Relaxed structures: F-43m ZnTe(100) on Fm-3m KCl(100)

2 cells of ZnTe(100) on 2 of KCl(100), with [001] along [001]; the film is strained by +2.5% and +2.5% in the plane and −2.9% along its normal. The learned potential PET-MAD placed the film on the substrate, for up to three pairs of terminations. DFT then relaxed up to 6 Å on each side of the interface, with the rest of the substrate held and the rest of the film rigid, and the same atoms of each slab alone.

The interface (12 Cl, 12 K, 12 Te and 12 Zn atoms), relaxed in r2SCAN+rVV10:
48
Lattice="4.4126 4.4126 0 -4.4126 4.4126 0 0 0 48" pbc="T T F"
Cl -0.002 0.002 7.091
K -2.207 2.208 7.117
K 2.205 2.208 7.117
Cl -0.002 4.414 7.091
Cl -2.204 2.209 10.209
Cl 2.209 2.209 10.209
K -4.405 4.418 10.209
K 0.007 4.418 10.209
Cl 0 0 13.333
K -2.206 2.206 13.333
K 2.206 2.206 13.333
Cl 0 4.413 13.333
K 0 0 16.453
Cl -2.206 2.206 16.453
Cl 2.206 2.206 16.453
K 0 4.413 16.453
K 2.193 2.209 19.516
K -2.191 2.2 19.582
Cl -0.004 4.426 19.592
Cl 0.002 8.809 19.594
Cl 2.147 2.207 22.482
Cl -2.177 2.197 22.823
K -0.003 4.452 22.762
K 0.01 8.781 22.765
Zn -1.853 2.195 25.292
Te 2.666 4.203 25.97
Te -1.748 4.599 25.971
Zn -3.966 4.41 27.499
Zn 0.447 4.393 27.497
Te 0.461 2.195 28.977
Te 0.474 6.607 28.968
Zn -1.739 2.194 30.444
Zn -1.739 6.607 30.444
Te -1.739 4.401 31.922
Te 2.674 4.401 31.922
Zn -3.945 4.401 33.399
Zn 0.468 4.401 33.399
Te 0.468 2.194 34.877
Te 0.468 6.607 34.877
Zn -1.739 2.194 36.354
Zn -1.739 6.607 36.354
Te -1.741 4.41 37.834
Te 2.673 4.391 37.836
Zn -3.945 4.401 39.33
Zn 0.466 4.399 39.328
Te 0.227 2.195 40.882
Zn -1.742 6.607 40.925
Te 0.702 6.606 40.881

The strained slab of F-43m ZnTe(100) alone (12 Te and 12 Zn atoms), relaxed in r2SCAN+rVV10:
24
Lattice="4.4126 4.4126 0 -4.4126 4.4126 0 0 0 28.8" pbc="T T F"
Zn -1.738 2.198 6.875
Te 2.681 4.166 6.919
Te -1.736 4.643 6.923
Zn -3.941 4.399 8.471
Zn 0.473 4.398 8.468
Te 0.459 2.193 9.97
Te 0.483 6.605 9.971
Zn -1.736 2.19 11.445
Zn -1.736 6.603 11.445
Te -1.736 4.396 12.923
Te 2.676 4.396 12.923
Zn -3.942 4.396 14.4
Zn 0.47 4.396 14.4
Te 0.47 2.19 15.877
Te 0.47 6.603 15.877
Zn -1.736 2.19 17.355
Zn -1.736 6.603 17.355
Te -1.738 4.406 18.834
Te 2.675 4.387 18.836
Zn -3.942 4.396 20.33
Zn 0.468 4.395 20.328
Te 0.23 2.191 21.883
Zn -1.739 6.603 21.925
Te 0.705 6.602 21.882

The interface (12 Cl, 12 K, 12 Te and 12 Zn atoms), relaxed in r2SCAN+rVV10:
48
Lattice="4.4126 4.4126 0 -4.4126 4.4126 0 0 0 50.4" pbc="T T F"
Cl -0.002 0.002 6.756
K -2.207 2.208 6.782
K 2.205 2.208 6.782
Cl -0.002 4.414 6.756
Cl -2.204 2.209 9.875
Cl 2.209 2.209 9.875
K -4.405 4.418 9.874
K 0.007 4.418 9.874
Cl 0 0 12.999
K -2.206 2.206 12.999
K 2.206 2.206 12.999
Cl 0 4.413 12.999
K 0 0 16.119
Cl -2.206 2.206 16.119
Cl 2.206 2.206 16.119
K 0 4.413 16.119
Cl 0.001 0.011 19.234
K -2.202 2.221 19.238
K 2.204 2.22 19.238
Cl 0.002 4.431 19.236
K -0.001 0.035 22.334
Cl -2.184 2.239 22.344
Cl 2.188 2.237 22.346
K 0.003 4.442 22.34
Te 0.007 6.676 25.332
Zn -1.609 6.695 27.227
Zn 1.622 6.695 27.228
Te -2.202 4.488 28.578
Te 2.213 4.487 28.578
Zn 0.006 0.096 30.071
Zn 0.006 4.466 30.07
Te 0.008 2.281 31.545
Te 0.008 6.694 31.545
Zn -2.198 2.281 33.023
Zn 2.215 2.281 33.023
Te -2.198 4.488 34.5
Te 2.215 4.488 34.5
Zn 0.009 0.075 35.977
Zn 0.008 4.488 35.977
Te 0.008 2.281 37.455
Te 0.008 6.694 37.455
Zn -2.22 2.283 38.922
Zn 2.239 2.282 38.925
Te -2.2 4.487 40.422
Te 2.212 4.491 40.42
Zn 0.005 0.671 41.75
Zn 0.008 3.875 41.758
Te -0.002 2.268 43.661

The strained slab of F-43m ZnTe(100) alone (12 Te and 12 Zn atoms), relaxed in r2SCAN+rVV10:
24
Lattice="4.4126 4.4126 0 -4.4126 4.4126 0 0 0 32" pbc="T T F"
Te 0.013 6.691 6.831
Zn -1.591 6.703 8.73
Zn 1.617 6.703 8.731
Te -2.196 4.496 10.08
Te 2.218 4.495 10.079
Zn 0.011 0.101 11.574
Zn 0.011 4.468 11.573
Te 0.01 2.285 13.046
Te 0.01 6.697 13.046
Zn -2.196 2.285 14.524
Zn 2.216 2.285 14.524
Te -2.196 4.491 16.001
Te 2.216 4.491 16.001
Zn 0.01 0.078 17.479
Zn 0.01 4.491 17.479
Te 0.01 2.285 18.956
Te 0.01 6.697 18.956
Zn -2.219 2.286 20.423
Zn 2.24 2.285 20.426
Te -2.199 4.49 21.924
Te 2.213 4.494 21.922
Zn 0.006 0.674 23.251
Zn 0.009 3.878 23.259
Te 0 2.272 25.163
